Relaxed structures: Ia-3 Dy2O3(110) on F-43m BN(110)

1 cell of Dy2O3(110) on 8 of BN(110), with [1-11] along [1-1-2]; the film is strained by −3.4% and −3.4% in the plane and +3.2% along its normal. The learned potential PET-MAD placed the film on the substrate, for up to three pairs of terminations. DFT then relaxed up to 6 Å on each side of the interface, with the rest of the substrate held and the rest of the film rigid, and the same atoms of each slab alone.

The strained slab of Ia-3 Dy2O3(110) alone (40 Dy and 60 O atoms), relaxed in r2SCAN+rVV10:
100
Lattice="5.1061 7.2211 0 -5.1061 7.2211 0 0 0 32" pbc="T T F"
O 2.33 7.668 7.112
O -2.513 3.871 7.185
O 1.875 4.134 7.296
O -4.899 7.454 7.327
Dy 1.161 12.738 7.263
Dy 1.152 2.174 7.538
Dy 1.083 9.379 7.473
Dy 1.042 6.058 7.697
O -0.456 7.79 7.679
O -0.181 11.248 7.772
Dy 3.67 7.765 8.852
O -0.219 2.452 9.144
O -3.105 5.886 9.185
O -2.632 9.203 9.169
Dy -1.785 11.24 9.239
Dy -1.818 3.972 9.284
O 2.458 6.024 9.421
O 2.03 9.282 9.433
O -0.252 5.487 9.461
Dy -1.452 7.386 9.58
O -0.257 11.243 10.897
Dy 1.012 1.972 10.987
O 4.634 7.438 10.974
Dy -4.048 5.788 11.243
Dy 1.086 5.804 11.239
O 0.038 7.756 11.171
O 2.1 3.842 11.289
O -2.501 4.136 11.454
Dy 1.122 9.61 11.492
O -2.738 7.57 11.563
Dy -1.486 11.415 12.886
O 0.139 2.288 13.016
O -0.339 5.582 12.998
O 2.394 6.101 13.047
Dy -1.191 7.6 13.156
Dy 3.994 7.6 13.156
O 2.394 9.094 13.267
O -0.335 9.614 13.315
O 0.138 12.905 13.298
Dy -1.484 3.782 13.428
Dy 1.12 5.593 14.816
O -2.722 7.635 14.763
O 2.598 3.836 14.856
O 2.102 11.358 15.015
Dy 1.071 2.183 15.088
Dy 1.071 9.403 15.085
O 0.04 7.448 15.155
O 4.651 7.747 15.317
O -0.243 3.95 15.409
Dy -4.083 5.992 15.354
Dy -1.479 7.802 16.743
O 2.002 5.902 16.874
O 2.477 9.194 16.857
O -0.251 9.712 16.904
Dy -1.773 3.986 17.015
Dy -1.849 11.206 17.017
O -0.252 12.705 17.125
O -2.627 6.004 17.175
O -3.1 9.295 17.158
Dy 3.628 7.393 17.286
O -0.241 4.027 18.62
O -0.458 7.447 18.714
Dy 1.026 9.203 18.674
O 0.037 0.527 18.872
Dy -4.036 5.794 18.944
Dy 1.072 5.793 18.944
O 2.101 11.06 19.017
Dy 1.117 2.383 19.213
O 2.598 4.139 19.174
O 2.382 7.558 19.267
Dy -1.463 4.197 20.61
O -2.705 6.11 20.742
O 0.126 9.523 20.72
O -0.352 12.811 20.7
Dy -1.107 7.599 20.863
Dy 3.907 7.616 20.88
O -0.32 2.397 21.042
O -2.709 9.101 20.996
O 0.17 5.69 21.053
Dy -1.501 11.003 21.121
O -2.528 3.854 22.547
O 2.361 7.654 22.514
Dy 1.108 12.846 22.508
O 2.12 4.135 22.786
Dy 1.048 9.414 22.817
O 0.006 0.23 22.859
Dy 1.064 2.161 22.907
O -0.515 7.747 23.041
O -0.245 11.195 23.113
Dy 1.008 5.981 23.203
Dy 3.533 7.889 24.407
O -0.376 2.511 24.459
O -3.123 5.927 24.527
Dy -1.758 11.24 24.592
Dy -1.892 3.989 24.651
O -2.538 9.264 24.691
O 1.928 9.381 24.831
O -0.351 5.572 24.852
O 2.672 5.979 24.896
Dy -1.603 7.326 24.869

The interface (88 B, 40 Dy, 88 N and 60 O atoms), relaxed in r2SCAN+rVV10:
276
Lattice="5.1061 7.2211 0 -5.1061 7.2211 0 0 0 46.08" pbc="T T F"
N -1.277 2.765 6.819
N 1.276 2.765 6.819
N -3.83 6.375 6.819
N -1.277 6.375 6.819
N 1.276 6.375 6.819
N 3.829 6.375 6.819
N -1.277 9.986 6.819
N 1.276 9.986 6.819
B 0 3.421 7.039
B -2.554 7.031 7.039
B -0.001 7.031 7.039
B 2.553 7.031 7.039
B -2.554 10.642 7.039
B -0.001 10.642 7.039
B 2.553 10.642 7.039
B -0.001 14.253 7.039
B -1.277 5.412 8.042
B 1.276 5.412 8.042
B -3.83 9.022 8.042
B -1.277 9.022 8.042
B 1.276 9.022 8.042
B 3.829 9.022 8.042
B -1.277 12.633 8.042
B 1.276 12.633 8.042
N 0 0.923 8.06
N -2.553 4.534 8.06
N 0 4.534 8.06
N 2.553 4.534 8.06
N -2.553 8.144 8.06
N 0 8.144 8.06
N 2.553 8.144 8.06
N 0 11.755 8.06
N -1.277 2.706 9.367
N 1.276 2.706 9.367
B 0 3.607 9.383
N -3.83 6.317 9.367
N -1.277 6.317 9.367
N 1.276 6.317 9.367
N 3.829 6.317 9.367
B -2.553 7.217 9.383
B 0 7.217 9.383
B 2.553 7.217 9.383
N -1.277 9.928 9.367
N 1.276 9.928 9.367
B -2.553 10.828 9.383
B 0 10.828 9.383
B 2.553 10.828 9.383
B 0 14.439 9.383
N 0 0.903 10.636
B -1.277 1.805 10.636
B 1.277 1.805 10.636
N -2.553 4.513 10.636
N 0 4.513 10.636
N 2.553 4.513 10.636
B -3.83 5.416 10.636
B -1.277 5.416 10.636
B 1.276 5.416 10.636
B 3.83 5.416 10.636
N -2.553 8.124 10.636
N 0 8.124 10.636
N 2.553 8.124 10.636
B -1.276 9.026 10.636
B 1.276 9.026 10.636
N 0 11.734 10.636
B 0 0 11.912
N -1.276 2.708 11.912
N 1.276 2.708 11.912
B -2.553 3.611 11.912
B 0 3.611 11.912
B 2.553 3.611 11.912
N -3.83 6.319 11.912
N -1.276 6.319 11.912
N 1.276 6.319 11.912
N 3.83 6.319 11.912
B -2.553 7.221 11.912
B 0 7.221 11.912
B 2.553 7.221 11.912
N -1.276 9.929 11.912
N 1.276 9.929 11.912
B 0 10.832 11.912
N 0 0.903 13.189
B -1.277 1.805 13.189
B 1.277 1.805 13.189
N -2.553 4.513 13.189
N 0 4.513 13.189
N 2.553 4.513 13.189
B -3.83 5.416 13.189
B -1.277 5.416 13.189
B 1.276 5.416 13.189
B 3.83 5.416 13.189
N -2.553 8.124 13.189
N 0 8.124 13.189
N 2.553 8.124 13.189
B -1.276 9.026 13.189
B 1.276 9.026 13.189
N 0 11.734 13.189
B 0 0 14.465
N -1.276 2.708 14.465
N 1.276 2.708 14.465
B -2.553 3.611 14.465
B 0 3.611 14.465
B 2.553 3.611 14.465
N -3.83 6.319 14.465
N -1.276 6.319 14.465
N 1.276 6.319 14.465
N 3.83 6.319 14.465
B -2.553 7.221 14.465
B 0 7.221 14.465
B 2.553 7.221 14.465
N -1.276 9.929 14.465
N 1.276 9.929 14.465
B 0 10.832 14.465
N 0 0.903 15.742
B -1.277 1.805 15.742
B 1.276 1.805 15.742
N -2.553 4.513 15.742
N 0 4.513 15.742
N 2.553 4.513 15.742
B -3.83 5.416 15.742
B -1.277 5.416 15.742
B 1.276 5.416 15.742
B 3.83 5.416 15.742
N -2.553 8.124 15.742
N 0 8.124 15.742
N 2.553 8.124 15.742
B -1.276 9.026 15.742
B 1.276 9.026 15.742
N 0 11.734 15.742
N -1.277 2.698 17.012
N 1.275 2.707 17.02
B -0.008 3.601 17.043
B 2.547 3.608 16.998
N -3.83 6.323 17.01
N -1.274 6.315 17.005
N 1.272 6.308 17.008
N 3.829 6.325 17.023
B -2.555 7.209 16.985
B 0.006 7.2 16.98
B 2.556 7.217 17.049
B 5.096 7.234 17.049
N -1.275 9.927 17.009
N 1.277 9.92 17.001
B 0.002 10.827 16.987
B 2.565 10.81 16.98
B 1.256 1.812 18.341
N -2.55 4.528 18.284
N -0.014 4.51 18.338
N 2.556 4.537 18.308
B -3.825 5.42 18.298
B -1.262 5.38 18.312
B 1.256 5.391 18.313
N -2.55 8.141 18.306
N 0 8.141 18.305
N 2.55 8.117 18.344
B -1.278 9.016 18.31
B 1.302 8.985 18.288
N 0.001 11.768 18.29
N 0.005 0.926 18.363
B 3.837 5.463 18.357
B 3.814 8.997 18.361
B -2.526 7.031 19.296
B -0.008 7.029 19.291
B 2.568 10.649 19.279
B -2.546 10.682 19.327
B -0.029 10.697 19.293
N -3.776 6.334 19.529
N 1.242 6.325 19.515
N -1.271 6.37 19.549
N 1.254 10.015 19.488
N -1.346 2.726 19.56
N 1.306 2.756 19.567
N 3.876 6.301 19.598
N -1.27 9.987 19.559
B -0.075 3.522 19.713
B 2.593 7.074 19.739
B 0.004 14.403 19.677
O 0.182 0.568 21.112
O -0.14 4.007 21.146
O 2.474 7.583 21.145
Dy 1.018 9.226 21.599
Dy 0.921 5.828 21.716
Dy 1.011 12.993 21.755
Dy 1.46 2.417 21.853
O -0.284 7.674 22.021
O 0.196 11.115 22.005
O 2.41 4.369 22.07
Dy 3.799 7.831 23.007
O -2.558 5.722 23.236
O 2.35 9.508 23.319
Dy -1.257 3.962 23.51
O -2.239 9.244 23.544
O 0.094 2.185 23.646
Dy -1.285 11.258 23.615
O -0.204 13.292 23.628
O 0.211 5.549 23.884
Dy -1.217 7.362 23.923
Dy -3.816 5.564 25.23
O 2.942 7.472 25.27
O 2.423 4.162 25.392
O 0.103 10.899 25.416
Dy -3.553 9.388 25.458
Dy 1.696 9.367 25.477
O -2.139 4.06 25.56
O 0.083 7.901 25.64
O -2.703 7.377 25.684
Dy 1.311 5.989 25.77
O 0.05 2.13 27.09
Dy -1.215 11.392 27.144
O 0.263 13.149 27.183
O -0.233 5.628 27.342
Dy -1.264 7.582 27.412
Dy 3.843 7.582 27.415
O -2.294 9.538 27.483
O 2.316 9.238 27.644
Dy -1.312 3.772 27.682
O 2.528 5.814 27.736
Dy 1.292 1.962 29.07
O -2.586 7.274 29.231
O 0.142 7.792 29.184
O -0.333 11.083 29.201
Dy 0.998 5.778 29.342
Dy 0.922 13 29.344
O -0.329 0.469 29.485
O 0.144 3.76 29.502
O -2.587 4.28 29.453
Dy 1.293 9.593 29.613
O 2.53 5.737 30.947
Dy -1.309 7.782 31.001
O -2.792 9.538 31.041
O 2.809 9.237 31.199
Dy -1.264 3.97 31.271
O -0.234 5.925 31.344
Dy -1.263 11.192 31.271
Dy 3.888 7.381 31.54
O 0.263 12.846 31.501
O 0.048 9.427 31.594
Dy 1.285 5.57 32.929
O -2.673 4.183 33.041
O 0.059 3.663 33.09
O -2.196 7.476 33.059
Dy -3.447 9.385 33.199
Dy 1.58 9.385 33.2
O 0.06 0.67 33.31
O -2.196 11.302 33.341
O 2.436 7.371 33.358
Dy -3.818 5.983 33.472
O 0.037 9.359 34.793
Dy -1.208 4.175 34.873
O 0.268 5.925 34.903
Dy -1.274 7.579 35.122
Dy 3.86 7.591 35.126
O -0.237 12.854 35.071
O 2.818 9.541 35.184
O -2.805 9.234 35.392
Dy -1.321 10.988 35.374
O -2.592 5.813 35.468
Dy 1.327 9.187 36.789
O 0.133 0.591 36.941
O -0.311 3.86 36.936
O 2.52 7.276 36.904
Dy 0.949 5.766 37.085
Dy 0.997 13.028 37.138
O 2.543 4.243 37.219
O -0.337 7.686 37.177
O 0.143 10.992 37.198
Dy 1.335 2.334 37.506
O -2.529 5.8 38.629
Dy 3.812 7.846 38.683
O 2.325 9.572 38.692
Dy -1.19 11.193 38.837
Dy -1.249 3.945 38.912
Dy -1.181 7.307 39.113
O -2.118 9.254 39.058
O -0.458 13.141 39.076
O 0.258 5.68 39.198
O 0.001 2.231 39.251

The strained slab of Ia-3 Dy2O3(110) alone (40 Dy and 60 O atoms), relaxed in r2SCAN+rVV10:
100
Lattice="5.1061 7.2211 0 -5.1061 7.2211 0 0 0 32" pbc="T T F"
O 0.355 0.554 7.126
Dy 1.225 9.125 7.147
O -0.375 3.948 7.177
O 2.461 7.35 7.173
O 0.27 11.056 7.335
Dy -4.06 5.813 7.427
Dy 0.905 5.78 7.37
O -0.296 7.745 7.497
Dy 1.228 2.462 7.619
O 2.425 4.311 7.559
Dy 3.823 7.773 8.808
O -2.545 5.771 8.896
O 2.296 9.536 8.971
O -2.304 9.241 9.15
Dy -1.229 11.164 9.095
Dy -1.258 3.984 9.194
O -0.166 13.146 9.217
O 0.063 2.233 9.493
O 0.274 5.638 9.459
Dy -1.197 7.418 9.506
Dy -3.801 5.57 10.886
O 2.495 4.192 10.955
O 2.977 7.475 10.953
O 0.099 10.888 11.014
Dy -3.491 9.414 11.129
Dy 1.697 9.387 11.14
O -2.18 4.101 11.281
O -2.651 7.385 11.303
O 0.102 7.9 11.255
Dy 1.347 5.99 11.397
O 0.084 2.134 12.733
Dy -1.181 11.397 12.786
O 0.297 13.154 12.826
O -0.199 5.633 12.984
Dy -1.23 7.587 13.055
Dy 3.877 7.586 13.057
O -2.26 9.542 13.125
Dy -1.277 3.777 13.324
O 2.35 9.243 13.287
O 2.562 5.819 13.378
Dy 1.326 1.967 14.712
O 0.176 7.797 14.827
O -0.299 11.088 14.843
O -2.552 7.278 14.874
Dy 1.032 5.783 14.985
Dy 0.956 13.005 14.986
O -0.295 0.474 15.127
O 0.178 3.765 15.144
O -2.553 4.285 15.095
Dy 1.327 9.597 15.255
O 2.564 5.742 16.59
Dy -1.275 7.787 16.644
O -2.758 9.543 16.683
O 2.843 9.242 16.842
Dy -1.23 3.975 16.914
Dy -1.229 11.197 16.914
O -0.2 5.93 16.986
O 0.298 12.851 17.144
Dy 3.922 7.386 17.183
O 0.082 9.432 17.237
Dy 1.32 5.575 18.572
O 0.093 3.668 18.733
O -2.639 4.187 18.683
O -2.162 7.481 18.702
Dy -3.413 9.39 18.842
Dy 1.615 9.39 18.842
O 0.094 0.675 18.953
O 2.47 7.376 19.001
O -2.162 11.307 18.984
Dy -3.784 5.987 19.114
O 0.071 9.364 20.436
Dy -1.174 4.179 20.515
O 0.302 5.929 20.546
O -0.203 12.859 20.713
Dy -1.239 7.584 20.764
Dy 3.894 7.596 20.769
O 2.852 9.546 20.826
O -2.771 9.238 21.035
Dy -1.287 10.993 21.017
O -2.558 5.818 21.111
Dy 1.362 9.191 22.431
O 2.554 7.28 22.547
O 0.167 0.596 22.584
O -0.277 3.865 22.578
Dy 0.984 5.771 22.728
Dy -4.075 5.812 22.781
O -0.303 7.691 22.82
O 0.177 10.997 22.841
O 2.578 4.248 22.862
Dy 1.369 2.338 23.149
O -2.495 5.805 24.271
Dy 3.847 7.851 24.325
O 2.359 9.577 24.335
Dy -1.156 11.198 24.48
Dy -1.215 3.95 24.555
O -2.083 9.259 24.701
O -0.424 13.146 24.719
O 0.293 5.685 24.841
Dy -1.147 7.311 24.756
O 0.035 2.236 24.894
